Relaxed structures: amorphous Ge31Sb14Se55

A learned potential made each cell by melting and quenching, and DFT then relaxed it at 0 K.

A cell of the glass, with its volume free (Ge31Sb14Se55), relaxed in r2SCAN+rVV10:
100
Lattice="14.1703 0 0 0 14.1703 0 0 0 14.1703" pbc="T T T"
Ge 7.876 2.722 0.32
Se 10.121 9.489 0.518
Ge 4.209 9.689 0.649
Se 1.799 8.785 0.724
Se 2.023 4.704 0.845
Ge 6.243 6.338 0.79
Se 13.319 1.668 1.074
Se 8.486 6.532 1.538
Se 13.065 11.665 1.476
Se 9.675 13.188 1.482
Se 6.046 0.542 1.642
Ge 7.371 12.714 1.655
Sb 1.579 0.754 1.839
Se 3.373 12.306 1.775
Ge 1.426 6.82 1.949
Se 10.62 4.158 2.265
Se 13.231 6.721 2.349
Ge 10.795 11.12 2.275
Ge 9.235 1.757 2.54
Se 4.97 6.605 2.671
Sb 2.554 3.293 3.027
Ge 12.43 2.732 3.087
Sb 1.271 11.193 3.277
Se 6.838 11.355 3.51
Ge 6.283 4.037 3.609
Sb 7.828 7.735 3.742
Ge 4.596 12.188 3.82
Se 11.202 0.898 4.049
Se 0.72 13.767 4.05
Se 2.132 6.865 4.206
Se 10.441 7.863 4.199
Se 7.733 1.954 4.381
Ge 14.105 6.001 4.491
Sb 0.209 3.368 4.754
Ge 10.717 10.204 4.788
Se 3.33 10.568 4.951
Se 7.896 5.463 5.099
Se 4.676 14.144 5.14
Se 13.219 10.296 5.21
Se 4.738 3.821 5.628
Se 11.148 4.241 5.585
Ge 9.971 2.006 6.096
Se 4.843 7.618 6.104
Ge 10.927 12.664 6.286
Se 8.492 13.142 6.388
Se 13.399 7.039 6.502
Sb 2.543 13.421 6.497
Ge 5.958 5.555 6.562
Se 2.274 1.652 7.431
Ge 12.266 5.17 7.411
Se 8.134 8.822 7.4
Se 11.934 0.591 7.494
Sb 5.657 9.544 7.599
Ge 13.248 10.067 7.739
Se 2.167 9.445 7.883
Se 13.564 3.514 8.441
Se 11.039 11.385 8.528
Se 0.007 12.341 8.479
Se 6.421 1.068 8.597
Ge 8.341 13.821 8.618
Se 6.87 5.271 8.709
Se 2.827 5.577 8.832
Se 10.731 6.335 8.921
Ge 9.003 10.284 9.046
Se 9.606 3.069 9.093
Se 3.693 12.796 9.064
Ge 10.452 0.833 9.316
Ge 2.775 7.822 9.487
Ge 1.857 11.268 9.478
Ge 2.365 0.84 9.709
Se 7.536 11.938 9.914
Se 5.017 8.652 10.066
Sb 6.902 2.912 10.322
Ge 13.613 4.858 10.508
Ge 11.857 8.259 10.458
Ge 10.989 4.515 10.605
Ge 13.815 0.699 10.786
Se 4.232 2.604 10.815
Se 9.39 8.927 11.009
Sb 6.064 6.382 11.244
Sb 3.421 5.034 11.358
Se 1.497 7.881 11.431
Se 11.324 0.547 11.491
Se 0.313 2.979 11.939
Sb 1.412 10.492 12.041
Se 12.268 10.904 12.023
Se 7.785 1.073 12.569
Sb 9.612 5.776 12.593
Se 11.966 6.988 12.61
Se 3.832 10.927 12.623
Ge 9.797 11.022 12.6
Se 0.66 13.525 12.641
Sb 5.544 14.033 13.302
Se 5.734 8.044 13.388
Ge 12.536 13.028 13.456
Se 6.048 4.365 13.588
Se 6.632 11.724 13.812
Sb 10.552 3.398 13.867
Ge 13.539 3.966 14.051
Ge 12.628 9.399 14.092

A cell of the glass, with its volume free (Ge31Sb14Se55), relaxed in r2SCAN+rVV10:
100
Lattice="14.1107 0 0 0 14.1107 0 0 0 14.1107" pbc="T T T"
Se 9.794 1.441 0.191
Ge 9.996 13.101 0.425
Se 4.199 4.985 0.633
Ge 4.319 13.798 0.939
Se 2.65 9.712 1.024
Se 2.106 0.459 1.128
Se 5.739 1.61 1.144
Se 11.562 4.627 1.462
Se 7.92 12.614 1.505
Se 10.1 9.67 1.574
Sb 1.573 6.878 1.705
Se 6.315 7.848 1.713
Se 11.975 13.018 1.786
Ge 9.392 5.551 1.97
Se 13.212 7.764 2.075
Se 7.957 3.718 2.445
Ge 9.948 2.19 2.662
Se 4.758 12.315 2.764
Ge 8.195 8.874 2.922
Sb 1.571 11.332 2.905
Se 0.975 4.631 2.977
Ge 11.293 11.078 3.155
Ge 13.451 9.796 3.358
Sb 2.034 1.293 3.649
Sb 8.633 13.943 3.645
Sb 12.637 5.17 3.779
Se 3.123 7.62 3.756
Se 9.452 6.965 3.871
Se 4.594 4.149 4.081
Se 12.757 2.498 4.194
Ge 7.327 10.883 4.34
Ge 4.21 13.951 4.452
Se 0.372 13.584 4.6
Ge 6.459 0.811 4.948
Sb 2.567 9.813 5.255
Ge 10.57 12.254 5.301
Sb 2.59 5.155 5.404
Se 13.498 8.788 5.569
Ge 6.191 3.201 5.68
Se 5.268 9.919 5.717
Sb 6.09 7.363 5.839
Se 9.202 10.267 5.862
Se 9.842 3.416 6.026
Ge 7.934 4.956 6.211
Ge 13.807 2.726 6.278
Se 3.591 12.683 6.375
Se 2.046 2.589 6.547
Ge 12.472 10.719 6.728
Ge 1.392 13.849 6.939
Se 7.285 13.779 6.886
Se 13.449 4.958 7.093
Se 4.169 6.465 7.39
Se 10.513 6.989 7.41
Ge 11.124 4.683 7.53
Se 12.533 1.128 7.571
Se 0.538 11.532 7.617
Se 5.011 2.778 7.736
Se 6.954 8.439 8.141
Se 7.686 4.765 8.795
Sb 8.468 11.001 8.775
Sb 5.681 0.063 8.916
Ge 8.618 6.99 8.913
Se 0.854 8.01 8.94
Se 10.125 13.18 8.945
Se 11.64 9.979 8.989
Ge 5.12 4.813 9.157
Ge 12.61 2.252 9.645
Se 10.959 3.949 9.803
Sb 12.489 7.642 9.811
Se 6.175 11.724 9.755
Se 0.716 3.113 9.965
Ge 0.143 12 9.998
Se 2.003 13.552 10.018
Sb 8.027 1.293 10.296
Ge 11.859 12.754 10.542
Ge 0.879 9.675 10.634
Se 9.534 7.61 11.029
Se 2.631 5.748 11.347
Ge 8.906 10.006 11.318
Se 3.133 9.775 11.354
Se 12.134 0.876 11.513
Ge 0.167 5.122 11.607
Sb 1.311 1.214 11.848
Se 3.766 2.107 11.875
Se 5.907 6.735 11.925
Se 7.196 3.178 12.031
Se 7.5 13.632 12.177
Se 13.549 8.599 12.251
Sb 10.922 11.373 12.642
Ge 2.968 4.022 13.04
Se 0.474 12.222 13.006
Se 4.48 12.601 13.022
Se 7.32 9.967 13.086
Ge 3.833 7.14 13.238
Ge 2.609 11.139 13.247
Ge 7.429 1.424 13.572
Se 0.668 3.802 13.664
Ge 7.236 7.644 13.654
Se 9.302 6.478 13.895
Ge 13.141 10.506 14.077

A cell of the glass, with its volume free (Ge31Sb14Se55), relaxed in r2SCAN+rVV10:
100
Lattice="14.127 0 0 0 14.127 0 0 0 14.127" pbc="T T T"
Sb 0.54 3.777 0.358
Se 8.184 7.38 0.478
Se 11.51 12.547 0.51
Sb 13.082 1.363 0.61
Ge 8.489 0.94 0.795
Se 9.082 3.407 0.883
Se 12.351 5.12 0.888
Se 1.463 8.72 0.896
Ge 4.779 3.141 1.141
Ge 9.808 10.951 1.126
Se 1.263 12.617 1.125
Se 6.063 1.031 1.536
Ge 11.287 3.031 1.638
Ge 10.164 8.435 1.574
Ge 4.681 6.488 1.679
Sb 6.226 8.761 1.733
Se 7.991 12.01 2.227
Se 4.427 11.135 2.317
Se 6.149 4.795 2.436
Sb 13.108 13.208 2.501
Sb 1.723 10.58 2.728
Ge 1.613 4.021 2.823
Se 3.251 2.355 3.006
Ge 8.736 0.041 3.234
Se 12.906 10.241 3.188
Se 2.737 6.267 3.276
Se 13.04 6.714 3.943
Se 10.837 3.273 4.006
Ge 10.975 8.145 4.194
Ge 4.87 12.129 4.441
Se 10.771 13.468 4.397
Se 9.351 6.151 4.702
Se 5.677 7.694 4.702
Se 14.076 1.238 4.757
Ge 6.702 13.871 4.767
Ge 0.371 3.567 4.94
Se 8.387 9.875 4.934
Se 2.778 13.19 4.979
Sb 4.47 5.269 5.172
Se 5.609 1.743 5.541
Ge 11.716 1.386 5.563
Sb 12.293 4.97 5.608
Ge 7.87 7.677 5.608
Sb 13.075 10.909 5.667
Se 1.249 9.864 6.344
Se 2.264 3.485 6.485
Sb 5.823 10.676 6.554
Se 11.651 9.026 6.749
Ge 9.822 10.867 6.766
Ge 2.229 11.934 6.917
Se 7.36 12.8 6.896
Se 8.972 1.977 6.961
Se 3.502 6.984 6.964
Ge 6.666 1.988 7.673
Se 14.107 6.613 7.83
Se 11.517 13.346 7.79
Ge 2.058 5.41 7.905
Se 5.893 4.264 8.035
Se 7.797 7.347 8.036
Se 0.96 13.689 8.038
Se 4.007 11.431 8.325
Ge 10.084 0.898 8.757
Ge 8.812 9.521 8.769
Se 13.568 2.956 8.882
Se 3.677 1.527 9.045
Ge 5.572 8.429 8.986
Se 10.656 5.064 9.236
Ge 13.304 12.663 9.252
Ge 13.033 5.235 9.425
Sb 5.9 14.117 9.418
Se 13.662 10.359 9.534
Ge 11.323 2.787 9.676
Ge 4.573 3.631 9.987
Se 6.962 10.39 10.054
Se 2.493 4.847 10.163
Se 10.29 8.369 10.363
Se 8.832 14.008 10.417
Sb 1.764 0.804 10.831
Se 5.856 6.762 10.928
Se 8.049 3.677 10.983
Se 2.412 8.657 11.166
Se 3.027 12.767 11.347
Se 13.056 13.344 11.514
Se 13.481 5.998 11.611
Ge 13.293 10.933 11.869
Se 6.056 0.882 12.035
Se 11.456 2.578 12.052
Ge 8.905 1.772 12.242
Ge 5.898 3.47 12.22
Ge 7.684 8.751 12.218
Ge 11.04 9.806 12.155
Ge 4.232 7.755 12.337
Sb 11.135 5.298 12.566
Se 9.067 11.007 12.877
Se 2.689 1.967 13.074
Sb 1.686 10.448 13.095
Se 5.397 9.626 13.411
Sb 4.129 13.957 13.565
Se 3.654 5.895 13.733
Se 11.718 8.194 13.811

A cell of the glass, with its volume free (Ge31Sb14Se55), relaxed in r2SCAN+rVV10:
100
Lattice="14.1426 0 0 0 14.1426 0 0 0 14.1426" pbc="T T T"
Se 9.285 11.347 0.005
Ge 2.822 5.657 0.244
Ge 0.714 7.945 0.238
Sb 6.762 6.423 0.422
Se 2.84 0.848 0.541
Se 1.46 11.189 0.812
Ge 10.195 7.861 0.94
Sb 5.992 10.114 1.247
Sb 0.408 14.087 1.21
Ge 11.692 1.894 1.708
Sb 4.862 3.107 1.71
Se 11.469 13.662 1.866
Se 7.558 0.323 2.017
Se 13.919 2.526 2.218
Se 7.482 8.145 2.247
Se 6.896 4.677 2.33
Se 12.233 10.075 2.304
Se 2.93 4.719 2.437
Se 10.993 6.139 2.442
Se 1.012 7.773 2.662
Ge 0.456 10.106 2.668
Ge 3.059 12.01 2.766
Ge 6.924 12.261 2.772
Se 4.269 9.788 3.117
Se 10.165 2.823 3.25
Se 8.851 11.203 3.675
Ge 8.947 0.86 3.91
Ge 12.367 7.556 3.946
Sb 2.038 0.63 4.111
Se 4.17 2.496 4.34
Sb 5.012 7.09 4.404
Se 1.281 11.323 4.479
Se 5.505 12.729 4.731
Sb 13.866 1.809 4.906
Se 10.201 8.588 5.229
Ge 9.51 12.873 5.198
Ge 5.612 0.901 5.361
Se 7.634 2.173 5.451
Se 12.156 5.187 5.489
Se 6.654 8.753 5.65
Se 2.905 8.055 5.8
Se 11.741 12.443 5.821
Ge 9.896 6.203 6.013
Se 1.625 4.688 6.218
Se 5.51 5.264 6.347
Se 13.737 9.077 6.661
Sb 2.45 13.713 6.77
Se 7.998 12.846 7.065
Ge 11.447 9.07 7.213
Sb 4.345 9.859 7.241
Se 4.622 0.812 7.505
Ge 12.994 5.825 7.635
Ge 3.101 6.239 7.649
Sb 7.027 7.008 7.588
Se 0.585 1.085 7.851
Ge 1.242 3.376 8.136
Ge 11.378 11.462 8.059
Sb 9.465 2.994 8.203
Ge 0.63 7.464 8.166
Se 10.859 6.983 8.378
Se 10.99 0.951 8.664
Ge 9.649 13.094 8.758
Se 2.171 10.177 8.921
Se 5.189 8.193 9.002
Se 13.206 3.921 9.102
Se 13.392 12.034 9.059
Se 7.211 2.208 9.205
Se 3.115 3.846 9.486
Ge 2.737 12.594 9.523
Se 5.207 12.148 9.609
Se 13.77 7.766 10.499
Se 9.968 4.186 10.618
Se 10.775 9.835 10.797
Se 8.338 13.025 10.786
Se 6.567 5.655 10.945
Se 4.282 1.208 11.091
Ge 7.663 3.58 11.11
Ge 8.87 6.684 11.118
Ge 1.05 5.71 11.274
Ge 1.56 9.29 11.272
Ge 13.022 10.915 11.378
Se 3.097 7.29 11.547
Sb 4.938 10.591 11.611
Ge 2.477 2.778 11.708
Se 7.268 9.337 11.827
Ge 9.006 10.971 11.819
Se 1.786 12.573 11.909
Se 11.917 13.134 12.112
Ge 9.671 1.301 12.24
Sb 13.693 0.848 12.617
Ge 3.582 13.866 12.75
Se 4.141 4.162 13.069
Se 7.645 2.447 13.165
Se 5.43 12.5 13.38
Se 11.682 2.549 13.522
Se 9.272 6.013 13.584
Se 0.404 5.549 13.786
Ge 3.254 8.099 13.93
Ge 10.205 13.546 13.926
Sb 12.445 9.117 13.979

A cell of the glass, with its volume free (Ge31Sb14Se55), relaxed in r2SCAN+rVV10:
100
Lattice="14.1249 0 0 0 14.1249 0 0 0 14.1249" pbc="T T T"
Se 3.08 0.755 0.182
Se 4.654 3.824 0.445
Se 11.551 4.508 0.438
Ge 7.777 12.307 0.46
Ge 5.968 5.838 0.748
Sb 12.699 9.553 0.737
Se 1.617 6.327 0.767
Se 13.433 0.993 1.143
Ge 3.226 8.084 1.128
Se 6.22 0.948 1.358
Se 0.547 11.241 1.394
Se 4.295 11.322 1.487
Se 8.078 4.999 1.64
Sb 13.68 3.534 1.709
Ge 8.455 1.382 2.108
Se 9.59 13.217 2.093
Sb 1.568 0.196 2.349
Ge 2.355 10.065 2.373
Se 5.066 7.325 2.458
Se 8.576 9.449 2.475
Se 13.558 7.886 2.796
Ge 4.796 14.085 3.13
Se 11.946 11.42 3.246
Se 2.097 2.58 3.385
Sb 9.854 7.397 3.496
Se 12.07 3.56 3.842
Ge 11.616 1.026 3.942
Ge 7.42 4.549 3.859
Sb 9.434 11.347 4.04
Se 5.115 4.182 4.151
Se 6.667 12.87 4.177
Ge 12.761 9.477 4.362
Se 8.09 2.232 4.477
Sb 2.772 6.138 4.712
Se 13.783 0.096 4.84
Ge 5.517 1.832 4.782
Se 5.682 9.368 4.898
Ge 2.304 10.193 4.946
Se 8.071 6.415 5.153
Se 10.898 8.625 5.59
Se 0.246 6.496 5.73
Sb 1.19 2.062 5.826
Ge 5.486 11.571 5.77
Se 3.187 12.248 5.828
Ge 13.34 4.025 5.931
Ge 3.713 8.405 5.886
Se 0.155 10.259 6.004
Se 10.531 0.961 6.34
Se 4.645 1.265 7.014
Se 3.124 4.74 6.958
Sb 12.169 13.163 7.097
Se 7.016 4.026 7.314
Se 10.46 4.714 7.397
Se 6.904 12.235 7.556
Ge 11.965 2.671 7.675
Ge 1.231 5.868 7.853
Se 7.452 8.417 7.933
Se 0.067 0.185 8.232
Sb 4.264 7.778 8.449
Ge 5.872 2.482 8.641
Ge 12.084 6.23 8.716
Ge 8.56 4.778 8.982
Se 13.9 4.464 9.107
Se 1.687 7.772 9.128
Se 4.244 10.171 9.417
Sb 6.843 10.456 9.444
Se 13.936 10.974 9.622
Se 11.007 13.462 9.723
Se 7.385 0.932 9.77
Se 10.904 9.235 9.822
Ge 11.083 1.807 9.897
Ge 7.489 6.895 9.934
Ge 2.582 3.15 9.994
Se 2.696 0.654 10.206
Ge 13.45 13.244 10.292
Ge 8.864 2.758 10.428
Se 4.998 3.606 10.518
Se 10.951 5.532 10.888
Ge 9.656 7.623 11.091
Ge 12.609 9.961 11.313
Se 4.092 6.536 11.812
Se 12.355 2.172 11.884
Sb 1.083 0.249 12.154
Se 1.895 11.877 12.284
Se 5.593 12.583 12.311
Ge 6.425 0.898 12.383
Se 1.593 3.564 12.351
Ge 12.917 4.786 12.394
Ge 6.602 6.576 12.52
Se 8.495 3.461 12.704
Se 13.768 8.381 12.676
Sb 9.239 10.808 12.691
Sb 3.827 9.015 12.777
Se 8.715 13.965 12.834
Se 11.776 11.624 12.887
Se 6.397 9.012 13.005
Se 9.731 8.277 13.395
Ge 3.012 5.045 13.454
Ge 3.657 12.623 13.673
Sb 10.252 1.988 13.914

A cell of the glass, with its volume free (Ge31Sb14Se55), relaxed in r2SCAN+rVV10:
100
Lattice="14.1205 0 0 0 14.1205 0 0 0 14.1205" pbc="T T T"
Sb 6.694 9.124 0.143
Se 6.15 11.682 0.215
Se 14.084 8.724 0.529
Se 10.848 6.135 0.622
Ge 11.621 14.021 0.787
Ge 13.289 5.753 1.135
Se 7.101 1.653 1.35
Se 2.023 2.887 1.484
Ge 3.625 4.848 1.514
Se 7.642 5.546 1.467
Se 3.614 9.63 1.482
Se 12.212 11.752 1.526
Ge 10.282 3.823 1.611
Sb 9.011 9.653 1.676
Ge 5.02 7.633 1.814
Ge 8.516 13.858 1.937
Se 12.797 3.403 2.197
Ge 1.549 8.95 2.307
Ge 1.632 12.593 2.341
Sb 7.089 11.649 2.66
Se 10.549 0.647 2.845
Se 3.827 13.518 2.772
Se 0.273 0.302 2.948
Ge 7.005 3.642 2.85
Ge 8.302 7.339 3.112
Se 1.496 6.76 3.343
Ge 2.409 1.679 3.581
Se 4.815 3.982 3.616
Se 11.769 6.558 3.823
Se 0.914 10.784 3.753
Se 6.289 8.232 3.987
Se 8.589 3.72 4.589
Se 10.662 9.858 4.564
Sb 12.61 13.373 5.027
Sb 9.836 7.456 5.367
Sb 3.664 12.773 5.38
Se 8.724 13.328 5.405
Se 12.358 1.719 5.717
Sb 13.228 5.497 5.677
Ge 1.857 7.3 5.656
Se 3.469 8.959 5.809
Se 5.107 0.714 6.087
Se 5.692 11.218 6.059
Ge 9.624 11.198 6.26
Ge 7.136 3.167 6.55
Se 2.879 5.395 6.626
Sb 5.062 6.996 6.552
Se 13.925 7.841 6.688
Se 0.606 13.185 6.67
Ge 6.744 13.212 6.711
Se 11.089 4.964 6.974
Se 11.45 12.338 7.367
Se 8.111 10.011 7.46
Se 9.316 2.053 7.658
Se 1.538 2.116 7.899
Se 7.57 5.266 7.899
Sb 13.307 0.995 8.079
Se 2.704 11.101 8.253
Ge 14.087 11.336 8.308
Se 10.878 8.594 8.622
Sb 0.678 4.417 8.76
Se 5.415 8.276 8.891
Se 7.007 13.191 9.101
Ge 8.988 3.932 9.259
Ge 11.227 5.066 9.465
Ge 8.627 0.751 9.576
Ge 12.637 7.23 9.728
Ge 3.425 9.314 9.695
Se 4.534 4.032 9.793
Se 1.657 7.702 9.947
Ge 10.702 11.733 9.95
Se 12.72 3.188 9.952
Ge 4.011 0.922 10.086
Ge 2.778 12.552 10.296
Se 0.227 12.936 10.385
Se 10.597 14.106 10.639
Ge 9.818 8.575 10.746
Se 7.89 2.59 10.947
Ge 2.43 4.246 10.854
Se 8.259 6.911 11.295
Se 8.81 10.674 11.386
Sb 13.011 10.713 11.36
Ge 6.475 8.697 11.498
Ge 6.015 4.748 11.626
Se 2.111 1.917 11.729
Se 3.627 10.639 11.652
Se 5.535 0.296 11.928
Se 11.806 8.048 11.995
Sb 2.247 6.602 12.279
Ge 11.177 5.087 12.489
Se 4.847 6.852 12.485
Se 13.671 4.84 12.881
Se 10.632 2.69 13.389
Ge 10.363 10.973 13.536
Sb 3.925 1.344 13.652
Se 5.105 3.665 13.773
Se 9.431 13.353 13.782
Ge 13.766 11.018 13.943
Sb 13.147 2.214 14.019
Se 1.627 12.357 14.106
